Relaxed structures from a DFT study of the antiphase boundary on (0 0 1) with displacement vector 1/2[1 0 0] in fluorite AuAl2

They can include metastable forms and reference structures, such as a clean host or a free molecule. Learned potentials proposed many of the starting structures, and made any amorphous part.

The faulted cell (26 Al and 13 Au atoms), relaxed in r2SCAN:
39
Lattice="4.2512 0 -0.0009 0 4.2512 -0.0001 2.1174 2.1247 39.2088" pbc="T T T"
Au 2.126 2.126 0
Al 4.249 2.126 1.505
Al 2.12 4.251 1.504
Au 4.245 4.251 3.011
Al 4.243 2.125 4.514
Al 2.119 4.25 4.515
Au 2.118 2.125 6.033
Al 4.244 2.123 7.508
Al 2.119 4.249 7.508
Au 4.245 4.247 8.987
Al 4.256 2.122 10.554
Al 2.121 4.246 10.554
Au 4.247 4.248 12.12
Al 4.246 2.122 13.599
Al 2.121 4.249 13.599
Au 2.12 2.123 15.074
Al 4.248 2.124 16.595
Al 2.121 4.248 16.594
Au 4.246 4.249 18.096
Al 4.241 2.124 19.604
Al 2.12 4.251 19.606
Au 2.114 2.126 21.113
Al 4.24 2.127 22.615
Al 2.113 4.251 22.614
Au 4.24 4.252 24.135
Al 4.239 2.126 25.61
Al 2.115 4.253 25.61
Au 2.114 2.127 27.089
Al 4.239 2.129 28.655
Al 2.105 4.253 28.656
Au 2.115 2.128 30.223
Al 4.242 2.126 31.701
Al 2.117 4.252 31.701
Au 4.242 4.251 33.176
Al 4.242 2.125 34.694
Al 2.118 4.25 34.695
Au 2.116 2.124 36.199
Al 4.241 2.124 37.705
Al 2.111 4.249 37.704
